Relaxed structures: Fm-3m Xe(100) on Pnma CaH2(100)

5 cells of Xe(100) on 4 of CaH2(100), with [031] along [021]; the film is strained by +3.5% and −1.2% in the plane and −1.2% along its normal. The learned potential PET-MAD placed the film on the substrate, for up to three pairs of terminations. DFT then relaxed up to 6 Å on each side of the interface, with the rest of the substrate held and the rest of the film rigid, and the same atoms of each slab alone.

The interface (Ca56H112Xe30), relaxed in r2SCAN+rVV10:
198
Lattice="7.0857 6.7632 0 -7.0857 6.7632 0 0 0 51.2" pbc="T T F"
H -4.426 5.528 6.507
H -0.883 5.528 6.507
H 2.66 5.528 6.507
H -0.883 12.291 6.507
H -0.886 2.774 6.742
H 2.657 2.774 6.742
H -0.886 9.537 6.742
H 2.657 9.537 6.742
Ca -2.656 4.23 7.348
Ca 0.887 4.23 7.348
Ca 4.43 4.23 7.348
Ca 0.887 10.993 7.348
Ca -4.429 7.483 7.685
Ca -0.886 7.483 7.685
Ca 2.657 7.483 7.685
Ca 6.2 7.483 7.685
H -6.2 6.343 8.236
H -2.657 6.343 8.236
H 0.886 6.343 8.236
H 4.429 6.343 8.236
H 0.888 2.196 8.834
H -2.655 8.959 8.834
H 0.888 8.959 8.834
H 4.431 8.959 8.834
H -4.43 4.6 9.181
H -0.887 4.6 9.181
H 2.656 4.599 9.181
H -0.887 11.363 9.181
H -4.43 7.25 9.913
H -0.887 7.25 9.913
H 2.656 7.25 9.913
H 6.199 7.25 9.913
Ca -6.202 5.99 10.441
Ca -2.659 5.99 10.441
Ca 0.884 5.99 10.441
Ca 4.427 5.99 10.441
Ca -0.886 2.64 10.527
Ca 2.656 2.64 10.527
Ca -0.886 9.403 10.527
Ca 2.656 9.403 10.527
H -2.657 3.857 11.134
H 0.885 3.857 11.134
H -2.657 10.62 11.134
H 0.885 10.62 11.134
H 0.886 1.189 11.793
H -2.657 7.952 11.793
H 0.886 7.952 11.793
H 4.428 7.952 11.793
H -4.429 5.575 12.11
H -0.886 5.575 12.11
H 2.657 5.575 12.11
H -0.886 12.338 12.11
H -0.886 2.895 12.797
H 2.657 2.894 12.797
H -0.886 9.658 12.797
H 2.657 9.658 12.797
Ca -2.657 4.141 13.361
Ca 0.886 4.141 13.361
Ca -2.657 10.904 13.361
Ca 0.886 10.904 13.361
Ca -4.429 7.523 13.484
Ca -0.886 7.523 13.484
Ca 2.657 7.522 13.484
Ca 6.2 7.523 13.484
H -6.2 6.276 14.049
H -2.657 6.276 14.049
H 0.886 6.276 14.049
H 4.428 6.276 14.049
H 0.886 2.193 14.735
H -2.657 8.956 14.735
H 0.886 8.956 14.735
H 4.428 8.956 14.735
H -4.429 4.57 15.052
H -0.886 4.57 15.052
H 2.657 4.57 15.052
H -0.886 11.333 15.052
H -4.429 7.25 15.739
H -0.886 7.25 15.739
H 2.657 7.25 15.739
H 6.2 7.25 15.739
Ca -6.2 6.004 16.303
Ca -2.657 6.004 16.303
Ca 0.886 6.004 16.303
Ca 4.428 6.004 16.303
Ca -0.886 2.622 16.426
Ca 2.657 2.622 16.426
Ca -0.886 9.386 16.426
Ca 2.657 9.386 16.426
H -2.657 3.869 16.991
H 0.886 3.869 16.991
H -2.657 10.632 16.991
H 0.886 10.632 16.991
H 0.886 1.189 17.678
H -2.657 7.952 17.678
H 0.886 7.952 17.678
H 4.428 7.952 17.678
H -4.429 5.575 17.994
H -0.886 5.575 17.994
H 2.657 5.575 17.994
H -0.886 12.338 17.994
H -0.886 2.895 18.681
H 2.657 2.894 18.681
H -0.886 9.658 18.681
H 2.657 9.658 18.681
Ca -2.657 4.141 19.246
Ca 0.886 4.141 19.246
Ca -2.657 10.904 19.246
Ca 0.886 10.904 19.246
Ca -4.429 7.523 19.369
Ca -0.886 7.523 19.369
Ca 2.657 7.522 19.369
Ca 6.2 7.523 19.369
H -6.2 6.276 19.933
H -2.657 6.276 19.933
H 0.886 6.276 19.933
H 4.428 6.276 19.933
H 0.886 2.193 20.62
H -2.657 8.956 20.62
H 0.886 8.956 20.62
H 4.428 8.956 20.62
H -4.429 4.57 20.937
H -0.886 4.57 20.937
H 2.657 4.57 20.937
H -0.886 11.333 20.937
H -4.428 7.249 21.617
H -0.886 7.249 21.616
H 2.656 7.251 21.614
H 6.2 7.251 21.614
Ca -6.201 6.031 22.193
Ca -2.657 6.029 22.195
Ca 0.886 6.028 22.192
Ca 4.428 6.03 22.19
Ca -0.889 2.621 22.291
Ca 2.655 2.62 22.287
Ca -0.882 9.384 22.285
Ca 2.659 9.385 22.289
H -2.657 3.88 22.84
H 0.881 3.876 22.831
H -2.656 10.639 22.819
H 0.89 10.643 22.829
H 0.882 1.226 23.566
H -2.657 7.984 23.569
H 0.89 7.983 23.563
H 4.429 7.991 23.558
H -4.424 5.586 23.925
H -0.89 5.583 23.92
H 2.648 5.577 23.895
H -0.881 12.342 23.898
H -0.89 2.96 24.533
H 2.658 2.957 24.519
H -0.879 9.723 24.512
H 2.658 9.726 24.524
Ca 0.887 4.094 25.045
Ca -2.653 10.859 25.025
Ca 0.887 10.865 25.046
Ca -2.659 4.098 25.061
Ca -4.425 7.603 25.388
Ca -0.88 7.602 25.38
Ca 2.656 7.599 25.365
Ca 6.198 7.599 25.372
H 4.422 6.154 25.932
H 0.896 6.146 25.985
H -6.218 6.161 25.978
H -2.653 6.152 26.024
H 0.898 2.126 26.208
H -2.637 8.903 26.186
H 0.886 8.897 26.195
H 4.415 8.878 26.217
Xe 2.014 11.384 29.131
Xe -0.884 3.43 29.157
Xe 4.839 6.001 29.384
Xe 0.487 7.406 29.395
Xe -3.833 8.722 29.436
Xe 0.493 0.632 32.382
Xe 1.897 4.703 32.406
Xe -2.341 6.021 32.386
Xe 3.367 8.759 32.366
Xe -0.882 10.091 32.407
Xe -0.901 3.338 35.44
Xe 4.768 6.043 35.44
Xe 0.517 7.396 35.44
Xe -3.735 8.749 35.44
Xe 1.934 11.454 35.44
Xe 0.517 0.633 38.465
Xe 1.934 4.691 38.465
Xe -2.318 6.044 38.465
Xe 3.351 8.749 38.465
Xe -0.901 10.101 38.465
Xe -0.904 3.343 41.529
Xe 4.764 6.049 41.529
Xe 0.513 7.401 41.529
Xe -3.739 8.754 41.529
Xe 1.93 11.459 41.529
Xe 0.494 0.636 44.635
Xe 1.911 4.694 44.635
Xe -2.34 6.046 44.635
Xe 3.328 8.751 44.635
Xe -0.923 10.104 44.635

The strained slab of Fm-3m Xe(100) alone (Xe30), relaxed in r2SCAN+rVV10:
30
Lattice="7.0857 6.7632 0 -7.0857 6.7632 0 0 0 28.8" pbc="T T F"
Xe -0.917 3.33 6.702
Xe 4.76 6.025 6.703
Xe 0.509 7.394 6.689
Xe -3.751 8.734 6.711
Xe 1.923 11.451 6.724
Xe 0.502 0.625 9.844
Xe 1.916 4.683 9.833
Xe -2.326 6.033 9.843
Xe 3.342 8.737 9.839
Xe -0.914 10.089 9.838
Xe -0.901 3.331 12.917
Xe 4.767 6.037 12.917
Xe 0.516 7.389 12.917
Xe -3.735 8.742 12.917
Xe 1.933 11.447 12.917
Xe 0.516 0.626 15.942
Xe 1.933 4.684 15.942
Xe -2.318 6.037 15.942
Xe 3.35 8.742 15.942
Xe -0.901 10.094 15.942
Xe -0.905 3.336 19.005
Xe 4.763 6.042 19.005
Xe 0.512 7.394 19.005
Xe -3.739 8.747 19.005
Xe 1.929 11.452 19.005
Xe 0.493 0.629 22.111
Xe 1.91 4.686 22.111
Xe -2.341 6.039 22.111
Xe 3.327 8.744 22.111
Xe -0.924 10.097 22.111
